Relaxed structures: Mn4As6S3

In Mn4As6S3, one As atom in 12 (site 2 of 4) was replaced by Si, P or Ge. All runs used one cell of 26 atoms, in which the atoms and the lattice relaxed.

Mn4As6S3 (R3m), relaxed in r2SCAN (VASP):
{"group": "R3m", "cell": {"a": 6.758, "c": 16.633}, "sites": [["As", "3a", 0, 0, 0.2466], ["As", "3a", 0, 0, 0.6111], ["As", "3a", 0, 0, 0.7554], ["As", "9b", 0.1942, 0.3883, 0.5625], ["Mn", "3a", 0, 0, 0.0139], ["Mn", "9b", 0.2023, 0.4045, 0.8084], ["S", "9b", 0.1687, 0.3373, 0.0694]]}

Mn4As6S3 (R3m), relaxed in PBEsol (GPAW):
{"group": "R3m", "cell": {"a": 6.702, "c": 16.468}, "sites": [["As", "3a", 0, 0, 0.2494], ["As", "3a", 0, 0, 0.6106], ["As", "3a", 0, 0, 0.7559], ["As", "9b", 0.195, 0.3901, 0.5621], ["Mn", "3a", 0, 0, 0.014], ["Mn", "9b", 0.2022, 0.4044, 0.8085], ["S", "9b", 0.1714, 0.3428, 0.0688]]}

Si substituting for As (site 2 of 4) in Mn4As6S3 (R3m), 1 in 12, relaxed in r2SCAN (VASP):
{"group": "R3m", "cell": {"a": 6.756, "c": 32.921}, "sites": [["As", "3a", 0, 0, 0.1213], ["As", "3a", 0, 0, 0.1944], ["As", "3a", 0, 0, 0.3761], ["As", "3a", 0, 0, 0.6246], ["As", "3a", 0, 0, 0.8764], ["As", "9b", 0.19, 0.38, 0.7178], ["As", "9b", 0.1939, 0.3877, 0.2193], ["Mn", "3a", 0, 0, 0.4932], ["Mn", "3a", 0, 0, 0.9932], ["Mn", "9b", 0.2018, 0.4036, 0.0953], ["Mn", "9b", 0.202, 0.404, 0.5957], ["S", "9b", 0.1685, 0.3371, 0.9656], ["S", "9b", 0.1686, 0.3371, 0.4652], ["Si", "3a", 0, 0, 0.6957]]}

Si substituting for As (site 2 of 4) in Mn4As6S3 (R3m), 1 in 12, relaxed in PBEsol (GPAW):
{"group": "R3m", "cell": {"a": 6.695, "c": 32.62}, "sites": [["As", "3a", 0, 0, 0.125], ["As", "3a", 0, 0, 0.3756], ["As", "3a", 0, 0, 0.6253], ["As", "3a", 0, 0, 0.8055], ["As", "3a", 0, 0, 0.8789], ["As", "9b", 0.0491, 0.5246, 0.6154], ["As", "9b", 0.0561, 0.528, 0.1139], ["Mn", "3a", 0, 0, 0.0069], ["Mn", "3a", 0, 0, 0.5068], ["Mn", "9b", 0.0702, 0.5351, 0.238], ["Mn", "9b", 0.0705, 0.5352, 0.7375], ["S", "9b", 0.0096, 0.5048, 0.8678], ["S", "9b", 0.0097, 0.5048, 0.3673], ["Si", "3a", 0, 0, 0.3041]]}

P substituting for As (site 2 of 4) in Mn4As6S3 (R3m), 1 in 12, relaxed in r2SCAN (VASP):
{"group": "R3m", "cell": {"a": 6.721, "c": 33.111}, "sites": [["As", "3a", 0, 0, 0.1215], ["As", "3a", 0, 0, 0.194], ["As", "3a", 0, 0, 0.376], ["As", "3a", 0, 0, 0.6246], ["As", "3a", 0, 0, 0.8767], ["As", "9b", 0.1899, 0.3797, 0.718], ["As", "9b", 0.1943, 0.3885, 0.219], ["Mn", "3a", 0, 0, 0.493], ["Mn", "3a", 0, 0, 0.9932], ["Mn", "9b", 0.2019, 0.4038, 0.5962], ["Mn", "9b", 0.2024, 0.4048, 0.0954], ["P", "3a", 0, 0, 0.6947], ["S", "9b", 0.1694, 0.3388, 0.4652], ["S", "9b", 0.1698, 0.3396, 0.9656]]}

P substituting for As (site 2 of 4) in Mn4As6S3 (R3m), 1 in 12, relaxed in PBEsol (GPAW):
{"group": "R3m", "cell": {"a": 6.664, "c": 32.783}, "sites": [["As", "3a", 0, 0, 0.1212], ["As", "3a", 0, 0, 0.1942], ["As", "3a", 0, 0, 0.3746], ["As", "3a", 0, 0, 0.6244], ["As", "3a", 0, 0, 0.8754], ["As", "9b", 0.191, 0.382, 0.7181], ["As", "9b", 0.195, 0.3901, 0.2193], ["Mn", "3a", 0, 0, 0.493], ["Mn", "3a", 0, 0, 0.9932], ["Mn", "9b", 0.2018, 0.4037, 0.5962], ["Mn", "9b", 0.2023, 0.4046, 0.0953], ["P", "3a", 0, 0, 0.695], ["S", "9b", 0.1721, 0.3442, 0.4655], ["S", "9b", 0.1726, 0.3452, 0.9659]]}

Ge substituting for As (site 2 of 4) in Mn4As6S3 (R3m), 1 in 12, relaxed in r2SCAN (VASP):
{"group": "R3m", "cell": {"a": 6.772, "c": 33.049}, "sites": [["As", "3a", 0, 0, 0.1219], ["As", "3a", 0, 0, 0.1947], ["As", "3a", 0, 0, 0.3766], ["As", "3a", 0, 0, 0.623], ["As", "3a", 0, 0, 0.8763], ["As", "9b", 0.1933, 0.3866, 0.7183], ["As", "9b", 0.1939, 0.3878, 0.2192], ["Ge", "3a", 0, 0, 0.6953], ["Mn", "3a", 0, 0, 0.4933], ["Mn", "3a", 0, 0, 0.9931], ["Mn", "9b", 0.2018, 0.4036, 0.0956], ["Mn", "9b", 0.2023, 0.4045, 0.5955], ["S", "9b", 0.168, 0.3361, 0.9654], ["S", "9b", 0.1683, 0.3366, 0.4653]]}

Ge substituting for As (site 2 of 4) in Mn4As6S3 (R3m), 1 in 12, relaxed in PBEsol (GPAW):
{"group": "R3m", "cell": {"a": 6.715, "c": 32.746}, "sites": [["As", "3a", 0, 0, 0.125], ["As", "3a", 0, 0, 0.3773], ["As", "3a", 0, 0, 0.6248], ["As", "3a", 0, 0, 0.8051], ["As", "3a", 0, 0, 0.8782], ["As", "9b", 0.0553, 0.5277, 0.6149], ["As", "9b", 0.0562, 0.5281, 0.1141], ["Ge", "3a", 0, 0, 0.3045], ["Mn", "3a", 0, 0, 0.0071], ["Mn", "3a", 0, 0, 0.5068], ["Mn", "9b", 0.0702, 0.5351, 0.2377], ["Mn", "9b", 0.071, 0.5355, 0.7378], ["S", "9b", 0.0084, 0.5042, 0.3676], ["S", "9b", 0.0089, 0.5045, 0.8677]]}
